Relaxed structures from a DFT study of an adlayer of atomic Ru on Ru(10-15)

They can include metastable forms and reference structures, such as a clean host or a free molecule. Learned potentials proposed many of the starting structures, and made any amorphous part.

A slab (Ru96), relaxed in rev-vdW-DF2 with the first 40 atoms held:
96
Lattice="12.5651 0 0 -1.1695 10.7792 0 0 0 22.5" pbc="T T F"
Ru 6.883 0.747 6
Ru 6.591 3.442 6
Ru 6.299 6.136 6
Ru 6.006 8.831 6
Ru 0.308 0.034 6.134
Ru 0.016 2.728 6.134
Ru -0.276 5.423 6.134
Ru -0.569 8.118 6.134
Ru 4.544 1.856 6.804
Ru 4.252 4.551 6.804
Ru 3.96 7.246 6.804
Ru 3.667 9.941 6.804
Ru 10.535 1.143 6.937
Ru 10.242 3.838 6.937
Ru 9.95 6.533 6.937
Ru 9.657 9.227 6.937
Ru 2.498 0.271 7.607
Ru 2.205 2.966 7.607
Ru 1.913 5.661 7.607
Ru 1.621 8.355 7.607
Ru 8.196 2.252 7.741
Ru 7.903 4.947 7.741
Ru 7.611 7.642 7.741
Ru 7.318 10.337 7.741
Ru 0.159 1.381 8.411
Ru -0.134 4.075 8.411
Ru -0.426 6.77 8.411
Ru -0.718 9.465 8.411
Ru 6.149 0.667 8.544
Ru 5.857 3.362 8.544
Ru 5.564 6.057 8.544
Ru 5.272 8.752 8.544
Ru 10.385 2.49 9.214
Ru 10.092 5.185 9.214
Ru 9.8 7.88 9.214
Ru 9.508 10.574 9.214
Ru 3.81 1.777 9.348
Ru 3.518 4.471 9.348
Ru 3.225 7.166 9.348
Ru 2.933 9.861 9.348
Ru 8.337 0.905 10.001
Ru 8.048 3.598 10.013
Ru 7.755 6.295 10.001
Ru 7.462 8.987 10.005
Ru 1.763 0.198 10.13
Ru 1.472 2.896 10.139
Ru 1.173 5.572 10.132
Ru 0.899 8.271 10.142
Ru 5.974 2.014 10.804
Ru 5.691 4.707 10.796
Ru 5.392 7.4 10.81
Ru 5.103 10.099 10.812
Ru 11.974 1.303 10.953
Ru 11.688 3.994 10.961
Ru 11.395 6.688 10.957
Ru 11.091 9.382 10.951
Ru 3.94 0.429 11.618
Ru 3.663 3.13 11.627
Ru 3.355 5.808 11.63
Ru 3.075 8.516 11.621
Ru 9.641 2.408 11.738
Ru 9.35 5.106 11.74
Ru 9.051 7.794 11.749
Ru 8.758 10.495 11.747
Ru 1.617 1.556 12.411
Ru 1.044 6.92 12.409
Ru 0.749 9.623 12.399
Ru 7.598 0.83 12.545
Ru 1.278 4.224 12.468
Ru 7.013 6.208 12.548
Ru 7.295 3.519 12.57
Ru 6.721 8.907 12.555
Ru 11.823 2.669 13.222
Ru 11.54 5.32 13.22
Ru 11.219 8.05 13.246
Ru 10.931 10.717 13.245
Ru 4.958 4.638 13.338
Ru 5.225 1.929 13.364
Ru 4.681 7.237 13.38
Ru 4.384 10.101 13.381
Ru 9.466 3.753 13.946
Ru 9.768 1.074 13.964
Ru 9.182 6.437 13.967
Ru 8.865 9.14 13.961
Ru 3.165 0.355 14.082
Ru 2.932 3.03 14.053
Ru 2.609 5.732 14.073
Ru 2.296 8.434 14.149
Ru 7.535 2.173 14.702
Ru 7.247 4.881 14.708
Ru 6.857 7.586 14.714
Ru 6.571 10.232 14.716
Ru 0.911 1.407 14.823
Ru 0.329 6.918 14.822
Ru 0.069 9.552 14.812
Ru 4.617 8.678 15.387

A slab (Ru96), relaxed in rev-vdW-DF2 with the first 40 atoms held:
96
Lattice="12.5651 0 0 -1.1695 10.7792 0 0 0 22.5" pbc="T T F"
Ru 6.883 0.747 6
Ru 6.591 3.442 6
Ru 6.299 6.136 6
Ru 6.006 8.831 6
Ru 0.308 0.034 6.134
Ru 0.016 2.728 6.134
Ru -0.276 5.423 6.134
Ru -0.569 8.118 6.134
Ru 4.544 1.856 6.804
Ru 4.252 4.551 6.804
Ru 3.96 7.246 6.804
Ru 3.667 9.941 6.804
Ru 10.535 1.143 6.937
Ru 10.242 3.838 6.937
Ru 9.95 6.533 6.937
Ru 9.657 9.227 6.937
Ru 2.498 0.271 7.607
Ru 2.205 2.966 7.607
Ru 1.913 5.661 7.607
Ru 1.621 8.355 7.607
Ru 8.196 2.252 7.741
Ru 7.903 4.947 7.741
Ru 7.611 7.642 7.741
Ru 7.318 10.337 7.741
Ru 0.159 1.381 8.411
Ru -0.134 4.075 8.411
Ru -0.426 6.77 8.411
Ru -0.718 9.465 8.411
Ru 6.149 0.667 8.544
Ru 5.857 3.362 8.544
Ru 5.564 6.057 8.544
Ru 5.272 8.752 8.544
Ru 10.385 2.49 9.214
Ru 10.092 5.185 9.214
Ru 9.8 7.88 9.214
Ru 9.508 10.574 9.214
Ru 3.81 1.777 9.348
Ru 3.518 4.471 9.348
Ru 3.225 7.166 9.348
Ru 2.933 9.861 9.348
Ru 8.332 0.906 10.007
Ru 8.053 3.599 10.007
Ru 7.758 6.295 10.001
Ru 7.462 8.985 10.001
Ru 1.771 0.201 10.133
Ru 1.468 2.893 10.134
Ru 1.186 5.574 10.143
Ru 0.889 8.269 10.126
Ru 5.976 2.011 10.804
Ru 5.694 4.707 10.807
Ru 5.394 7.403 10.813
Ru 5.103 10.1 10.805
Ru 11.088 9.384 10.947
Ru 11.979 1.299 10.954
Ru 11.693 3.996 10.966
Ru 11.396 6.686 10.958
Ru 3.958 0.427 11.619
Ru 3.649 3.129 11.63
Ru 3.373 5.814 11.626
Ru 3.064 8.518 11.613
Ru 9.644 2.406 11.738
Ru 9.344 5.104 11.744
Ru 9.055 7.796 11.748
Ru 8.762 10.496 11.737
Ru 1.619 1.545 12.411
Ru 1.042 6.922 12.396
Ru 0.744 9.632 12.396
Ru 7.311 3.515 12.541
Ru 1.288 4.234 12.46
Ru 6.724 8.915 12.54
Ru 7.582 0.828 12.575
Ru 7.016 6.213 12.555
Ru 11.826 2.67 13.219
Ru 11.534 5.322 13.223
Ru 11.228 8.039 13.247
Ru 10.937 10.719 13.246
Ru 5.222 1.95 13.36
Ru 4.981 4.564 13.379
Ru 4.658 7.385 13.395
Ru 4.376 10.003 13.353
Ru 9.506 3.734 13.943
Ru 9.739 1.054 13.961
Ru 9.164 6.451 13.962
Ru 8.89 9.161 13.959
Ru 3.185 0.339 14.069
Ru 2.909 3.023 14.07
Ru 2.64 5.763 14.102
Ru 2.29 8.45 14.074
Ru 7.538 2.214 14.703
Ru 7.156 4.877 14.718
Ru 6.869 7.545 14.714
Ru 6.662 10.245 14.703
Ru 0.934 1.398 14.828
Ru 0.353 6.88 14.813
Ru 0.069 9.548 14.805
Ru 4.953 5.976 15.409

A slab (Ru100), relaxed in rev-vdW-DF2 with the first 40 atoms held:
100
Lattice="12.5651 0 0 -1.1695 10.7792 0 0 0 22.5" pbc="T T F"
Ru 6.883 0.747 6
Ru 6.591 3.442 6
Ru 6.299 6.136 6
Ru 6.006 8.831 6
Ru 0.308 0.034 6.134
Ru 0.016 2.728 6.134
Ru -0.276 5.423 6.134
Ru -0.569 8.118 6.134
Ru 4.544 1.856 6.804
Ru 4.252 4.551 6.804
Ru 3.96 7.246 6.804
Ru 3.667 9.941 6.804
Ru 10.535 1.143 6.937
Ru 10.242 3.838 6.937
Ru 9.95 6.533 6.937
Ru 9.657 9.227 6.937
Ru 2.498 0.271 7.607
Ru 2.205 2.966 7.607
Ru 1.913 5.661 7.607
Ru 1.621 8.355 7.607
Ru 8.196 2.252 7.741
Ru 7.903 4.947 7.741
Ru 7.611 7.642 7.741
Ru 7.318 10.337 7.741
Ru 0.159 1.381 8.411
Ru -0.134 4.075 8.411
Ru -0.426 6.77 8.411
Ru -0.718 9.465 8.411
Ru 6.149 0.667 8.544
Ru 5.857 3.362 8.544
Ru 5.564 6.057 8.544
Ru 5.272 8.752 8.544
Ru 10.385 2.49 9.214
Ru 10.092 5.185 9.214
Ru 9.8 7.88 9.214
Ru 9.508 10.574 9.214
Ru 3.81 1.777 9.348
Ru 3.518 4.471 9.348
Ru 3.225 7.166 9.348
Ru 2.933 9.861 9.348
Ru 8.347 0.907 10.014
Ru 8.055 3.601 10.011
Ru 7.753 6.299 10.01
Ru 7.457 8.984 10.012
Ru 1.767 0.193 10.131
Ru 1.482 2.887 10.143
Ru 1.181 5.581 10.129
Ru 0.894 8.279 10.135
Ru 5.977 2.013 10.806
Ru 5.693 4.714 10.809
Ru 5.405 7.405 10.817
Ru 5.11 10.09 10.803
Ru 11.99 1.296 10.947
Ru 11.694 3.999 10.949
Ru 11.398 6.688 10.939
Ru 11.105 9.385 10.937
Ru 3.955 0.418 11.63
Ru 3.666 3.13 11.629
Ru 3.367 5.817 11.632
Ru 3.081 8.518 11.631
Ru 9.636 2.41 11.741
Ru 9.334 5.103 11.745
Ru 8.752 10.494 11.747
Ru 9.044 7.801 11.76
Ru 1.624 1.543 12.415
Ru 1.332 4.232 12.413
Ru 1.036 6.929 12.422
Ru 0.737 9.624 12.422
Ru 7.591 0.831 12.535
Ru 7.31 3.506 12.541
Ru 6.991 6.246 12.563
Ru 6.698 8.873 12.578
Ru 11.855 2.651 13.205
Ru 11.54 5.356 13.219
Ru 11.288 8.042 13.193
Ru 10.964 10.72 13.218
Ru 4.645 7.312 13.321
Ru 5.255 1.871 13.406
Ru 4.968 4.696 13.403
Ru 4.373 10.018 13.364
Ru 9.199 6.451 14.022
Ru 8.886 9.152 14.021
Ru 3.197 0.338 14.104
Ru 9.766 1.061 14.058
Ru 9.472 3.756 14.056
Ru 2.603 5.742 14.108
Ru 2.335 8.439 14.093
Ru 2.916 3.042 14.157
Ru 7.465 2.201 14.704
Ru 7.184 4.793 14.709
Ru 6.647 10.298 14.705
Ru 0.84 1.466 14.878
Ru 0.545 4.141 14.88
Ru 0.246 6.847 14.887
Ru -0.044 9.532 14.889
Ru 5.213 3.291 15.428
Ru 11.175 2.575 15.623
Ru 10.877 5.271 15.633
Ru 10.571 7.967 15.598
Ru 10.29 10.657 15.634

A slab (Ru100), relaxed in rev-vdW-DF2 with the first 40 atoms held:
100
Lattice="12.5651 0 0 -1.1695 10.7792 0 0 0 22.5" pbc="T T F"
Ru 6.883 0.747 6
Ru 6.591 3.442 6
Ru 6.299 6.136 6
Ru 6.006 8.831 6
Ru 0.308 0.034 6.134
Ru 0.016 2.728 6.134
Ru -0.276 5.423 6.134
Ru -0.569 8.118 6.134
Ru 4.544 1.856 6.804
Ru 4.252 4.551 6.804
Ru 3.96 7.246 6.804
Ru 3.667 9.941 6.804
Ru 10.535 1.143 6.937
Ru 10.242 3.838 6.937
Ru 9.95 6.533 6.937
Ru 9.657 9.227 6.937
Ru 2.498 0.271 7.607
Ru 2.205 2.966 7.607
Ru 1.913 5.661 7.607
Ru 1.621 8.355 7.607
Ru 8.196 2.252 7.741
Ru 7.903 4.947 7.741
Ru 7.611 7.642 7.741
Ru 7.318 10.337 7.741
Ru 0.159 1.381 8.411
Ru -0.134 4.075 8.411
Ru -0.426 6.77 8.411
Ru -0.718 9.465 8.411
Ru 6.149 0.667 8.544
Ru 5.857 3.362 8.544
Ru 5.564 6.057 8.544
Ru 5.272 8.752 8.544
Ru 10.385 2.49 9.214
Ru 10.092 5.185 9.214
Ru 9.8 7.88 9.214
Ru 9.508 10.574 9.214
Ru 3.81 1.777 9.348
Ru 3.518 4.471 9.348
Ru 3.225 7.166 9.348
Ru 2.933 9.861 9.348
Ru 8.339 0.907 10.013
Ru 8.053 3.602 10.01
Ru 7.761 6.295 10.012
Ru 7.465 8.987 10.008
Ru 1.774 0.194 10.13
Ru 1.473 2.887 10.13
Ru 1.194 5.582 10.149
Ru 0.888 8.275 10.128
Ru 5.976 2.014 10.804
Ru 5.696 4.706 10.824
Ru 5.397 7.404 10.812
Ru 5.101 10.096 10.802
Ru 11.983 1.305 10.939
Ru 11.107 9.38 10.94
Ru 11.691 4.005 10.952
Ru 11.398 6.678 10.951
Ru 3.958 0.432 11.633
Ru 3.652 3.117 11.632
Ru 3.381 5.82 11.625
Ru 3.064 8.517 11.63
Ru 9.637 2.41 11.75
Ru 8.745 10.492 11.739
Ru 9.342 5.103 11.754
Ru 9.049 7.796 11.751
Ru 1.614 1.53 12.417
Ru 1.333 4.242 12.426
Ru 1.041 6.924 12.42
Ru 0.739 9.631 12.412
Ru 7.304 3.509 12.545
Ru 6.711 8.91 12.545
Ru 7.575 0.825 12.567
Ru 7.014 6.219 12.556
Ru 11.867 2.661 13.193
Ru 11.284 8.031 13.193
Ru 10.981 10.733 13.188
Ru 11.509 5.342 13.259
Ru 5.239 1.94 13.37
Ru 4.966 4.565 13.399
Ru 4.655 7.383 13.403
Ru 4.358 10.01 13.364
Ru 9.482 3.786 14.03
Ru 9.178 6.406 14.033
Ru 3.214 0.348 14.09
Ru 9.73 1.041 14.052
Ru 2.877 3.037 14.108
Ru 2.629 5.741 14.145
Ru 2.294 8.431 14.107
Ru 8.867 9.16 14.057
Ru 7.528 2.192 14.727
Ru 7.166 4.893 14.718
Ru 6.855 7.537 14.729
Ru 6.628 10.251 14.72
Ru 0.829 1.441 14.877
Ru 0.578 4.151 14.859
Ru 0.291 6.848 14.856
Ru -0.05 9.551 14.877
Ru 4.936 5.98 15.433
Ru 11.132 2.525 15.594
Ru 10.536 8.016 15.588
Ru 10.287 10.664 15.595

A slab (Ru100), relaxed in rev-vdW-DF2 with the first 40 atoms held:
100
Lattice="12.5651 0 0 -1.1695 10.7792 0 0 0 22.5" pbc="T T F"
Ru 6.883 0.747 6
Ru 6.591 3.442 6
Ru 6.299 6.136 6
Ru 6.006 8.831 6
Ru 0.308 0.034 6.134
Ru 0.016 2.728 6.134
Ru -0.276 5.423 6.134
Ru -0.569 8.118 6.134
Ru 4.544 1.856 6.804
Ru 4.252 4.551 6.804
Ru 3.96 7.246 6.804
Ru 3.667 9.941 6.804
Ru 10.535 1.143 6.937
Ru 10.242 3.838 6.937
Ru 9.95 6.533 6.937
Ru 9.657 9.227 6.937
Ru 2.498 0.271 7.607
Ru 2.205 2.966 7.607
Ru 1.913 5.661 7.607
Ru 1.621 8.355 7.607
Ru 8.196 2.252 7.741
Ru 7.903 4.947 7.741
Ru 7.611 7.642 7.741
Ru 7.318 10.337 7.741
Ru 0.159 1.381 8.411
Ru -0.134 4.075 8.411
Ru -0.426 6.77 8.411
Ru -0.718 9.465 8.411
Ru 6.149 0.667 8.544
Ru 5.857 3.362 8.544
Ru 5.564 6.057 8.544
Ru 5.272 8.752 8.544
Ru 10.385 2.49 9.214
Ru 10.092 5.185 9.214
Ru 9.8 7.88 9.214
Ru 9.508 10.574 9.214
Ru 3.81 1.777 9.348
Ru 3.518 4.471 9.348
Ru 3.225 7.166 9.348
Ru 2.933 9.861 9.348
Ru 8.347 0.905 10.006
Ru 8.052 3.601 10.006
Ru 7.763 6.294 10.004
Ru 7.464 8.989 10.007
Ru 1.758 0.188 10.12
Ru 1.481 2.891 10.136
Ru 1.174 5.578 10.129
Ru 0.898 8.28 10.146
Ru 5.975 2.014 10.801
Ru 5.69 4.706 10.806
Ru 5.399 7.404 10.803
Ru 5.102 10.096 10.799
Ru 11.991 1.303 10.947
Ru 11.107 9.367 10.95
Ru 11.689 4.01 10.951
Ru 11.395 6.691 10.957
Ru 3.939 0.427 11.633
Ru 3.661 3.125 11.631
Ru 3.357 5.816 11.624
Ru 3.082 8.515 11.621
Ru 9.626 2.412 11.746
Ru 8.752 10.488 11.744
Ru 9.348 5.102 11.759
Ru 9.053 7.798 11.759
Ru 1.622 1.547 12.407
Ru 1.326 4.223 12.424
Ru 1.048 6.938 12.42
Ru 0.74 9.615 12.427
Ru 7.599 0.824 12.537
Ru 7.014 6.214 12.529
Ru 7.306 3.514 12.557
Ru 6.716 8.911 12.558
Ru 11.859 2.663 13.19
Ru 10.989 10.724 13.191
Ru 11.523 5.343 13.266
Ru 11.222 8.034 13.261
Ru 5.261 1.872 13.384
Ru 4.961 4.7 13.382
Ru 4.684 7.257 13.381
Ru 4.372 10.079 13.381
Ru 9.748 1.055 14.048
Ru 9.459 3.773 14.03
Ru 9.203 6.449 13.975
Ru 8.878 9.124 14.029
Ru 3.167 0.334 14.111
Ru 2.578 5.736 14.105
Ru 2.9 3.048 14.169
Ru 2.318 8.426 14.154
Ru 7.437 2.188 14.73
Ru 7.174 4.855 14.719
Ru 6.879 7.575 14.719
Ru 6.558 10.237 14.729
Ru 0.343 6.87 14.832
Ru 0.853 1.469 14.873
Ru 0.593 4.125 14.865
Ru -0.005 9.562 14.869
Ru 5.226 3.306 15.409
Ru 4.643 8.67 15.411
Ru 11.16 2.498 15.593
Ru 10.274 10.722 15.592

A slab (Ru100), relaxed in rev-vdW-DF2 with the first 40 atoms held:
100
Lattice="12.5651 0 0 -1.1695 10.7792 0 0 0 22.5" pbc="T T F"
Ru 6.883 0.747 6
Ru 6.591 3.442 6
Ru 6.299 6.136 6
Ru 6.006 8.831 6
Ru 0.308 0.034 6.134
Ru 0.016 2.728 6.134
Ru -0.276 5.423 6.134
Ru -0.569 8.118 6.134
Ru 4.544 1.856 6.804
Ru 4.252 4.551 6.804
Ru 3.96 7.246 6.804
Ru 3.667 9.941 6.804
Ru 10.535 1.143 6.937
Ru 10.242 3.838 6.937
Ru 9.95 6.533 6.937
Ru 9.657 9.227 6.937
Ru 2.498 0.271 7.607
Ru 2.205 2.966 7.607
Ru 1.913 5.661 7.607
Ru 1.621 8.355 7.607
Ru 8.196 2.252 7.741
Ru 7.903 4.947 7.741
Ru 7.611 7.642 7.741
Ru 7.318 10.337 7.741
Ru 0.159 1.381 8.411
Ru -0.134 4.075 8.411
Ru -0.426 6.77 8.411
Ru -0.718 9.465 8.411
Ru 6.149 0.667 8.544
Ru 5.857 3.362 8.544
Ru 5.564 6.057 8.544
Ru 5.272 8.752 8.544
Ru 10.385 2.49 9.214
Ru 10.092 5.185 9.214
Ru 9.8 7.88 9.214
Ru 9.508 10.574 9.214
Ru 3.81 1.777 9.348
Ru 3.518 4.471 9.348
Ru 3.225 7.166 9.348
Ru 2.933 9.861 9.348
Ru 8.345 0.909 10.01
Ru 8.059 3.599 10.011
Ru 7.76 6.297 10.004
Ru 7.468 8.987 10.012
Ru 1.762 0.197 10.126
Ru 1.463 2.892 10.133
Ru 1.169 5.573 10.133
Ru 0.888 8.27 10.131
Ru 5.987 2.012 10.811
Ru 5.698 4.71 10.8
Ru 5.406 7.405 10.808
Ru 5.107 10.1 10.8
Ru 11.985 1.312 10.949
Ru 11.106 9.373 10.938
Ru 11.7 3.998 10.968
Ru 11.4 6.683 10.953
Ru 3.936 0.424 11.623
Ru 3.649 3.129 11.623
Ru 3.357 5.812 11.619
Ru 3.07 8.516 11.616
Ru 9.637 2.409 11.761
Ru 9.349 5.104 11.759
Ru 9.053 7.799 11.763
Ru 8.755 10.494 11.752
Ru 1.612 1.552 12.423
Ru 1.038 6.923 12.418
Ru 0.744 9.623 12.414
Ru 7.317 3.52 12.548
Ru 1.286 4.229 12.478
Ru 7.609 0.823 12.552
Ru 7.019 6.215 12.553
Ru 6.73 8.916 12.555
Ru 11.821 2.678 13.218
Ru 11.524 5.321 13.221
Ru 11.227 8.02 13.235
Ru 10.978 10.72 13.158
Ru 4.388 10.02 13.35
Ru 5.244 1.952 13.354
Ru 4.975 4.634 13.353
Ru 4.669 7.31 13.354
Ru 9.496 3.739 13.967
Ru 9.182 6.475 13.977
Ru 8.908 9.096 14.042
Ru 9.775 1.117 14.063
Ru 2.937 3.031 14.114
Ru 2.631 5.756 14.116
Ru 3.157 0.351 14.185
Ru 2.299 8.426 14.168
Ru 7.424 2.165 14.746
Ru 7.132 4.864 14.747
Ru 6.847 7.561 14.747
Ru 0.863 1.347 14.846
Ru 0.341 6.908 14.829
Ru 0 9.545 14.825
Ru 6.525 10.255 14.771
Ru 5.455 0.602 15.489
Ru 5.19 3.295 15.505
Ru 4.901 5.983 15.503
Ru 4.583 8.675 15.49
Ru 10.178 10.708 15.53

A slab (Ru104), relaxed in rev-vdW-DF2 with the first 40 atoms held:
104
Lattice="12.5651 0 0 -1.1695 10.7792 0 0 0 22.5" pbc="T T F"
Ru 6.883 0.747 6
Ru 6.591 3.442 6
Ru 6.299 6.136 6
Ru 6.006 8.831 6
Ru 0.308 0.034 6.134
Ru 0.016 2.728 6.134
Ru -0.276 5.423 6.134
Ru -0.569 8.118 6.134
Ru 4.544 1.856 6.804
Ru 4.252 4.551 6.804
Ru 3.96 7.246 6.804
Ru 3.667 9.941 6.804
Ru 10.535 1.143 6.937
Ru 10.242 3.838 6.937
Ru 9.95 6.533 6.937
Ru 9.657 9.227 6.937
Ru 2.498 0.271 7.607
Ru 2.205 2.966 7.607
Ru 1.913 5.661 7.607
Ru 1.621 8.355 7.607
Ru 8.196 2.252 7.741
Ru 7.903 4.947 7.741
Ru 7.611 7.642 7.741
Ru 7.318 10.337 7.741
Ru 0.159 1.381 8.411
Ru -0.134 4.075 8.411
Ru -0.426 6.77 8.411
Ru -0.718 9.465 8.411
Ru 6.149 0.667 8.544
Ru 5.857 3.362 8.544
Ru 5.564 6.057 8.544
Ru 5.272 8.752 8.544
Ru 10.385 2.49 9.214
Ru 10.092 5.185 9.214
Ru 9.8 7.88 9.214
Ru 9.508 10.574 9.214
Ru 3.81 1.777 9.348
Ru 3.518 4.471 9.348
Ru 3.225 7.166 9.348
Ru 2.933 9.861 9.348
Ru 8.351 0.906 10.016
Ru 8.058 3.601 10.016
Ru 7.766 6.296 10.016
Ru 7.473 8.991 10.016
Ru 1.761 0.192 10.127
Ru 1.468 2.886 10.127
Ru 1.176 5.581 10.127
Ru 0.883 8.276 10.127
Ru 5.991 2.014 10.804
Ru 5.699 4.708 10.804
Ru 5.407 7.403 10.804
Ru 5.114 10.098 10.804
Ru 11.991 1.301 10.949
Ru 11.698 3.995 10.949
Ru 11.405 6.69 10.949
Ru 11.113 9.385 10.949
Ru 3.939 0.427 11.625
Ru 3.647 3.122 11.625
Ru 3.355 5.817 11.625
Ru 3.062 8.512 11.625
Ru 9.634 2.409 11.766
Ru 9.341 5.103 11.766
Ru 9.049 7.798 11.766
Ru 8.757 10.493 11.766
Ru 1.618 1.54 12.422
Ru 1.326 4.234 12.422
Ru 1.033 6.929 12.422
Ru 0.741 9.624 12.421
Ru 7.595 0.823 12.549
Ru 7.303 3.518 12.548
Ru 7.01 6.212 12.549
Ru 6.718 8.908 12.549
Ru 11.853 2.65 13.216
Ru 11.56 5.345 13.216
Ru 11.268 8.04 13.216
Ru 10.976 10.735 13.216
Ru 5.255 1.934 13.357
Ru 4.963 4.629 13.357
Ru 4.67 7.324 13.357
Ru 4.378 10.019 13.357
Ru 9.77 1.061 14.074
Ru 9.477 3.756 14.074
Ru 9.185 6.451 14.074
Ru 8.893 9.146 14.074
Ru 3.202 0.348 14.172
Ru 2.911 3.044 14.172
Ru 2.618 5.739 14.172
Ru 2.325 8.433 14.172
Ru 7.415 2.167 14.76
Ru 7.123 4.862 14.76
Ru 6.831 7.557 14.76
Ru 6.538 10.251 14.76
Ru 0.836 1.455 14.884
Ru 0.544 4.149 14.884
Ru 0.252 6.844 14.884
Ru -0.041 9.539 14.884
Ru 5.46 0.594 15.504
Ru 5.167 3.287 15.504
Ru 4.875 5.983 15.504
Ru 4.583 8.677 15.504
Ru 11.175 2.575 15.643
Ru 10.882 5.27 15.643
Ru 10.589 7.965 15.643
Ru 10.297 10.66 15.643

A slab (Ru104), relaxed in rev-vdW-DF2 with the first 40 atoms held:
104
Lattice="12.5651 0 0 -1.1695 10.7792 0 0 0 22.5" pbc="T T F"
Ru 6.883 0.747 6
Ru 6.591 3.442 6
Ru 6.299 6.136 6
Ru 6.006 8.831 6
Ru 0.308 0.034 6.134
Ru 0.016 2.728 6.134
Ru -0.276 5.423 6.134
Ru -0.569 8.118 6.134
Ru 4.544 1.856 6.804
Ru 4.252 4.551 6.804
Ru 3.96 7.246 6.804
Ru 3.667 9.941 6.804
Ru 10.535 1.143 6.937
Ru 10.242 3.838 6.937
Ru 9.95 6.533 6.937
Ru 9.657 9.227 6.937
Ru 2.498 0.271 7.607
Ru 2.205 2.966 7.607
Ru 1.913 5.661 7.607
Ru 1.621 8.355 7.607
Ru 8.196 2.252 7.741
Ru 7.903 4.947 7.741
Ru 7.611 7.642 7.741
Ru 7.318 10.337 7.741
Ru 0.159 1.381 8.411
Ru -0.134 4.075 8.411
Ru -0.426 6.77 8.411
Ru -0.718 9.465 8.411
Ru 6.149 0.667 8.544
Ru 5.857 3.362 8.544
Ru 5.564 6.057 8.544
Ru 5.272 8.752 8.544
Ru 10.385 2.49 9.214
Ru 10.092 5.185 9.214
Ru 9.8 7.88 9.214
Ru 9.508 10.574 9.214
Ru 3.81 1.777 9.348
Ru 3.518 4.471 9.348
Ru 3.225 7.166 9.348
Ru 2.933 9.861 9.348
Ru 8.345 0.905 10.022
Ru 8.052 3.6 10.022
Ru 7.76 6.295 10.021
Ru 7.467 8.99 10.022
Ru 1.757 0.191 10.149
Ru 1.464 2.886 10.15
Ru 1.171 5.581 10.149
Ru 0.879 8.275 10.15
Ru 6.013 2.016 10.766
Ru 5.72 4.711 10.766
Ru 5.428 7.405 10.766
Ru 5.136 10.1 10.766
Ru 11.979 1.299 10.958
Ru 11.687 3.994 10.958
Ru 11.395 6.689 10.958
Ru 11.102 9.384 10.958
Ru 3.924 0.426 11.604
Ru 3.632 3.121 11.603
Ru 3.339 5.816 11.603
Ru 3.047 8.51 11.603
Ru 9.624 2.408 11.775
Ru 9.331 5.103 11.775
Ru 9.039 7.797 11.776
Ru 8.746 10.492 11.775
Ru 1.614 1.538 12.436
Ru 1.322 4.234 12.436
Ru 1.029 6.928 12.436
Ru 0.737 9.623 12.436
Ru 7.582 0.822 12.571
Ru 7.29 3.517 12.571
Ru 6.997 6.211 12.571
Ru 6.706 8.906 12.571
Ru 11.848 2.649 13.234
Ru 11.555 5.343 13.234
Ru 11.263 8.038 13.234
Ru 10.971 10.733 13.234
Ru 5.207 1.928 13.287
Ru 4.915 4.623 13.287
Ru 4.623 7.318 13.288
Ru 4.33 10.012 13.287
Ru 9.734 1.056 14.102
Ru 9.442 3.751 14.102
Ru 9.149 6.446 14.102
Ru 8.857 9.141 14.103
Ru 3.292 0.357 14.212
Ru 2.998 3.052 14.211
Ru 2.706 5.747 14.212
Ru 2.414 8.442 14.211
Ru 7.328 2.159 14.761
Ru 7.036 4.851 14.761
Ru 6.744 7.548 14.76
Ru 6.451 10.241 14.761
Ru 0.828 1.452 14.902
Ru 0.536 4.147 14.902
Ru 0.243 6.842 14.902
Ru -0.049 9.537 14.902
Ru 5.081 1.924 15.704
Ru 11.171 2.575 15.653
Ru 4.79 4.602 15.703
Ru 10.878 5.269 15.653
Ru 4.497 7.311 15.704
Ru 10.586 7.965 15.653
Ru 4.207 9.99 15.703
Ru 10.294 10.659 15.653
